Relaxed structures from a DFT study of these cases:
- MoCl5 adsorbed on a full inhibitor layer of 1,3-dimethylimidazol-2-ylidene (bound by IMe → C5H7N2* + ½ H2; 2.6 per nm²) on bare Mo(110)
- MoCl5 adsorbed on a full inhibitor layer of 1,3-dimethylimidazol-2-ylidene (bound by IMe → C5H7N2* + ½ H2; 2.6 per nm²), less one molecule per cell, on bare Mo(110)
- the reaction MoCl5 → MoCl4* + Cl* at a full inhibitor layer of 1,3-dimethylimidazol-2-ylidene (bound by IMe → C5H7N2* + ½ H2; 2.6 per nm²), less one molecule per cell, on bare Mo(110)

They can include metastable forms and reference structures, such as a clean host or a free molecule. Learned potentials proposed many of the starting structures, and made any amorphous part.

A slab (C15Cl5H21Mo89N6, net moment 0.3 μB), relaxed in r2SCAN+rVV10 with the first 44 atoms held:
136
Lattice="12.9631 0 0 -6.1003 11.8623 0 0 0 25" pbc="T T F"
Mo 6.482 0 6
Mo 9.15 0.539 6
Mo 11.819 1.078 6
Mo 1.525 1.618 6
Mo 4.194 2.157 6
Mo 6.863 2.696 6
Mo 9.532 3.235 6
Mo -0.762 3.774 6
Mo 1.906 4.314 6
Mo 4.575 4.853 6
Mo 7.244 5.392 6
Mo -3.05 5.931 6
Mo -0.381 6.47 6
Mo 2.288 7.01 6
Mo 4.957 7.549 6
Mo 7.625 8.088 6
Mo -2.669 8.627 6
Mo 0 9.166 6
Mo 2.669 9.706 6
Mo 5.338 10.245 6
Mo -4.957 10.784 6
Mo -2.288 11.323 6
Mo 0 0 8.223
Mo 2.669 0.539 8.223
Mo 5.338 1.078 8.223
Mo 8.007 1.618 8.223
Mo 10.676 2.157 8.223
Mo 0.381 2.696 8.223
Mo 3.05 3.235 8.223
Mo 5.719 3.774 8.223
Mo 8.388 4.314 8.223
Mo -1.906 4.853 8.223
Mo 0.763 5.392 8.223
Mo 3.431 5.931 8.223
Mo 6.1 6.47 8.223
Mo 8.769 7.01 8.223
Mo -1.525 7.549 8.223
Mo 1.144 8.088 8.223
Mo 3.813 8.627 8.223
Mo 6.482 9.166 8.223
Mo -3.813 9.706 8.223
Mo -1.144 10.245 8.223
Mo 1.525 10.784 8.223
Mo 4.194 11.323 8.223
Mo 1.483 1.619 10.432
Mo -0.748 3.777 10.447
Mo 1.918 4.301 10.433
Mo 7.28 5.368 10.428
Mo -3.037 5.967 10.43
Mo 7.647 8.068 10.447
Mo -2.663 8.656 10.424
Mo 0.014 9.162 10.446
Mo 5.351 10.228 10.443
Mo 6.459 0.029 10.491
Mo 9.131 0.542 10.479
Mo 11.81 1.059 10.484
Mo 4.156 2.137 10.456
Mo 6.842 2.694 10.454
Mo 9.533 3.216 10.491
Mo 4.584 4.859 10.456
Mo -0.369 6.474 10.469
Mo 2.306 7.007 10.47
Mo 4.965 7.551 10.465
Mo 2.682 9.72 10.45
Mo -4.973 10.803 10.453
Mo -2.289 11.323 10.476
Mo 2.55 0.55 12.629
Mo 0.298 2.836 12.647
Mo 3.08 3.234 12.592
Mo 5.672 3.744 12.564
Mo 8.397 4.344 12.596
Mo -1.959 4.861 12.635
Mo 6.168 6.435 12.607
Mo 8.878 7.001 12.602
Mo -1.406 7.589 12.632
Mo 1.189 8.144 12.619
Mo 1.549 10.783 12.631
Mo 4.201 11.283 12.644
Mo 12.867 0.027 12.662
Mo 10.682 2.22 12.656
Mo 0.847 5.453 12.689
Mo 3.409 5.867 12.668
Mo 3.895 8.575 12.653
Mo 6.557 9.142 12.652
Mo -3.875 9.639 12.666
Mo -1.212 10.249 12.653
Mo 5.366 1.088 12.784
Mo 7.985 1.645 12.762
C 4.114 0.1 14.205
C -0.985 6.238 14.259
C 4.556 6.753 14.255
C 2.419 1.937 14.506
C 6.298 4.929 14.479
C 9.646 5.431 14.488
C 0.224 4.252 14.634
Mo 8.891 0.005 14.744
N 2.87 0.587 14.732
C -1.218 3.927 14.675
N -1.89 5.224 14.742
N 0.312 5.725 14.708
N 5.848 6.28 14.713
C 6.748 7.38 14.703
C 5.941 8.597 14.725
C -3.322 10.125 14.735
N -1.909 10.6 14.732
C -4.14 11.347 14.698
H 5.475 4.245 14.777
H 9.485 6.495 14.762
N 4.533 8.128 14.76
Cl 1.537 9.567 14.798
Cl 9.302 2.354 14.877
H 3.178 2.649 14.886
Cl 5.336 11.701 14.939
Cl 6.659 1.175 14.973
H 1.475 2.048 15.032
H 7.17 4.736 15.1
H 9.089 4.797 15.178
H 7.672 7.275 15.258
H -5.064 11.458 15.252
H -1.558 3.189 15.385
H 0.87 3.797 15.379
H -3.512 9.395 15.518
H 6.146 9.351 15.478
H 0.83 7.343 15.91
C 0.84 6.257 15.962
H 1.863 5.899 16.085
H 2.991 7.782 16.144
C 3.979 8.226 16.123
C -1.297 10.462 16.067
H -0.308 10.904 16.087
H -1.219 9.398 16.294
H 3.912 9.271 16.423
H 0.217 5.923 16.799
H 4.64 7.682 16.808
H -1.936 10.956 16.807
Cl 2.736 11.612 17.171

A slab (C15Cl5H21Mo89N6, net moment 1.4 μB), relaxed in r2SCAN+rVV10 with the first 44 atoms held:
136
Lattice="12.9631 0 0 -6.1003 11.8623 0 0 0 25" pbc="T T F"
Mo 6.482 0 6
Mo 9.15 0.539 6
Mo 11.819 1.078 6
Mo 1.525 1.618 6
Mo 4.194 2.157 6
Mo 6.863 2.696 6
Mo 9.532 3.235 6
Mo -0.762 3.774 6
Mo 1.906 4.314 6
Mo 4.575 4.853 6
Mo 7.244 5.392 6
Mo -3.05 5.931 6
Mo -0.381 6.47 6
Mo 2.288 7.01 6
Mo 4.957 7.549 6
Mo 7.625 8.088 6
Mo -2.669 8.627 6
Mo 0 9.166 6
Mo 2.669 9.706 6
Mo 5.338 10.245 6
Mo -4.957 10.784 6
Mo -2.288 11.323 6
Mo 0 0 8.223
Mo 2.669 0.539 8.223
Mo 5.338 1.078 8.223
Mo 8.007 1.618 8.223
Mo 10.676 2.157 8.223
Mo 0.381 2.696 8.223
Mo 3.05 3.235 8.223
Mo 5.719 3.774 8.223
Mo 8.388 4.314 8.223
Mo -1.906 4.853 8.223
Mo 0.763 5.392 8.223
Mo 3.431 5.931 8.223
Mo 6.1 6.47 8.223
Mo 8.769 7.01 8.223
Mo -1.525 7.549 8.223
Mo 1.144 8.088 8.223
Mo 3.813 8.627 8.223
Mo 6.482 9.166 8.223
Mo -3.813 9.706 8.223
Mo -1.144 10.245 8.223
Mo 1.525 10.784 8.223
Mo 4.194 11.323 8.223
Mo 1.494 1.609 10.425
Mo 6.838 2.694 10.434
Mo -0.745 3.778 10.433
Mo 1.919 4.296 10.428
Mo 7.269 5.382 10.414
Mo -3.05 5.976 10.428
Mo -2.658 8.657 10.437
Mo 6.465 0.01 10.503
Mo 9.143 0.536 10.46
Mo 11.817 1.064 10.483
Mo 4.166 2.128 10.467
Mo 9.531 3.222 10.456
Mo 4.585 4.859 10.459
Mo -0.373 6.468 10.474
Mo 2.307 6.994 10.456
Mo 4.961 7.56 10.461
Mo 7.645 8.082 10.458
Mo 0.012 9.166 10.456
Mo 2.672 9.726 10.482
Mo 5.344 10.238 10.467
Mo -4.968 10.802 10.463
Mo -2.284 11.321 10.491
Mo 0.307 2.829 12.617
Mo 3.074 3.23 12.595
Mo 5.68 3.772 12.55
Mo 8.379 4.334 12.575
Mo -1.976 4.845 12.579
Mo 6.16 6.459 12.611
Mo 8.865 7.013 12.597
Mo 1.156 8.111 12.599
Mo 12.869 0.066 12.651
Mo 2.573 0.551 12.651
Mo 8.011 1.684 12.655
Mo 10.624 2.186 12.652
Mo 0.831 5.431 12.709
Mo 3.38 5.862 12.656
Mo -1.429 7.561 12.661
Mo 3.884 8.598 12.657
Mo 6.535 9.162 12.673
Mo -3.859 9.651 12.694
Mo -1.188 10.259 12.662
Mo 1.615 10.779 12.697
Mo 4.163 11.342 12.716
Mo 5.391 1.11 12.783
C 4.183 0.114 14.226
C 4.494 6.77 14.236
C -1.084 6.136 14.28
C 9.538 5.301 14.428
C 2.479 1.937 14.53
C -1.362 3.797 14.542
C 6.263 4.996 14.493
C 0.09 4.097 14.604
N 2.932 0.591 14.749
N -2.004 5.108 14.674
N 0.198 5.579 14.719
N 5.792 6.341 14.707
C 6.651 7.472 14.723
C 5.794 8.655 14.732
Cl 1.236 9.321 14.677
Mo 9.124 0.803 14.815
H 5.444 4.312 14.787
H 9.309 6.308 14.827
N 4.409 8.133 14.752
C -3.243 10.137 14.769
N -1.837 10.619 14.756
C -4.065 11.349 14.757
Cl 11.523 0.077 14.937
Cl 6.782 1.655 14.892
H 3.24 2.65 14.9
H 9.026 4.527 15.018
H 1.537 2.049 15.056
H 7.133 4.813 15.116
H 11.165 3.037 15.188
H 7.574 7.399 15.284
H -4.99 11.463 15.306
H 0.668 3.63 15.398
H -3.421 9.383 15.532
H 5.959 9.439 15.464
C 0.722 6.06 15.998
H 0.723 7.147 15.982
H 1.741 5.691 16.119
H 2.851 7.701 16.079
C 3.815 8.194 16.098
C -1.206 10.559 16.089
H -0.231 11.041 16.067
H 3.682 9.233 16.391
H -1.084 9.514 16.373
Cl 9.451 2.574 16.495
H 0.088 5.701 16.814
H 4.482 7.676 16.797
H -1.855 11.069 16.809
Cl 2.51 11.316 16.753

A slab (C15Cl5H21Mo89N6), relaxed in r2SCAN+rVV10 with the first 44 atoms held:
136
Lattice="12.9631 0 0 -6.1003 11.8623 0 0 0 25" pbc="T T F"
Mo 6.482 0 6
Mo 9.15 0.539 6
Mo 11.819 1.078 6
Mo 1.525 1.618 6
Mo 4.194 2.157 6
Mo 6.863 2.696 6
Mo 9.532 3.235 6
Mo -0.762 3.774 6
Mo 1.906 4.314 6
Mo 4.575 4.853 6
Mo 7.244 5.392 6
Mo -3.05 5.931 6
Mo -0.381 6.47 6
Mo 2.288 7.01 6
Mo 4.957 7.549 6
Mo 7.625 8.088 6
Mo -2.669 8.627 6
Mo 0 9.166 6
Mo 2.669 9.706 6
Mo 5.338 10.245 6
Mo -4.957 10.784 6
Mo -2.288 11.323 6
Mo 0 0 8.223
Mo 2.669 0.539 8.223
Mo 5.338 1.078 8.223
Mo 8.007 1.618 8.223
Mo 10.676 2.157 8.223
Mo 0.381 2.696 8.223
Mo 3.05 3.235 8.223
Mo 5.719 3.774 8.223
Mo 8.388 4.314 8.223
Mo -1.906 4.853 8.223
Mo 0.763 5.392 8.223
Mo 3.431 5.931 8.223
Mo 6.1 6.47 8.223
Mo 8.769 7.01 8.223
Mo -1.525 7.549 8.223
Mo 1.144 8.088 8.223
Mo 3.813 8.627 8.223
Mo 6.482 9.166 8.223
Mo -3.813 9.706 8.223
Mo -1.144 10.245 8.223
Mo 1.525 10.784 8.223
Mo 4.194 11.323 8.223
Mo 1.494 1.608 10.42
Mo 4.164 2.139 10.45
Mo -0.745 3.779 10.436
Mo 1.913 4.297 10.432
Mo 7.269 5.381 10.438
Mo -3.057 5.952 10.44
Mo 7.637 8.079 10.438
Mo -2.661 8.656 10.419
Mo 5.349 10.225 10.434
Mo -4.972 10.795 10.441
Mo 6.475 0.018 10.524
Mo 9.126 0.53 10.476
Mo 11.815 1.069 10.459
Mo 6.852 2.715 10.468
Mo 9.534 3.229 10.474
Mo 4.58 4.859 10.46
Mo -0.37 6.471 10.465
Mo 2.304 6.997 10.462
Mo 4.955 7.548 10.454
Mo 0.025 9.183 10.468
Mo 2.674 9.71 10.462
Mo -2.28 11.32 10.48
Mo 12.875 0.037 12.641
Mo 2.564 0.532 12.619
Mo 10.637 2.152 12.624
Mo 0.336 2.817 12.625
Mo 3.062 3.232 12.6
Mo 5.639 3.753 12.579
Mo -1.942 4.829 12.572
Mo 6.147 6.477 12.611
Mo 8.881 6.993 12.577
Mo -1.423 7.573 12.628
Mo 1.154 8.127 12.602
Mo -1.231 10.223 12.645
Mo 4.199 11.298 12.613
Mo 7.998 1.699 12.658
Mo 0.821 5.415 12.722
Mo 3.369 5.865 12.661
Mo 3.866 8.606 12.657
Mo 6.525 9.156 12.661
Mo -3.88 9.642 12.664
Mo 5.335 1.135 12.769
Mo 8.409 4.364 12.761
Mo 1.61 10.768 12.835
C 4.12 0.141 14.241
C 4.468 6.798 14.237
C -1.061 6.195 14.256
C 2.376 1.935 14.501
C 6.254 5.045 14.483
C 9.487 5.62 14.502
Mo 9.274 0.517 14.629
C -1.478 3.911 14.609
C -0.002 4.125 14.626
H -3.419 6.741 14.594
Cl 6.873 0.503 14.679
N 2.852 0.592 14.732
N -2.054 5.248 14.675
N 0.188 5.597 14.734
N 5.765 6.379 14.706
C 6.62 7.519 14.719
C 5.753 8.695 14.722
C -3.294 10.132 14.719
C -4.134 11.334 14.694
H 5.449 4.329 14.757
N 4.373 8.16 14.76
Cl 1.248 9.209 14.783
N -1.889 10.629 14.752
Cl 11.726 0.259 14.921
H 3.116 2.657 14.896
H 1.424 2.027 15.017
Cl 8.576 2.896 15.014
H 7.113 4.877 15.122
H 11.043 3.157 15.247
H 7.544 7.444 15.275
H -5.053 11.421 15.257
H 0.559 3.629 15.417
H 8.949 5.293 15.394
H 5.915 9.496 15.438
H -3.483 9.384 15.485
C 0.692 6.048 16.031
H 0.722 7.133 16.035
H 2.883 7.661 16.145
C 3.817 8.21 16.122
C -1.356 10.478 16.123
H 1.697 5.648 16.173
H -0.353 10.876 16.212
H 3.645 9.246 16.411
H -1.33 9.413 16.354
H 0.029 5.692 16.827
H 4.535 7.741 16.805
H -2.024 10.994 16.821
Cl 3.079 11.737 16.948
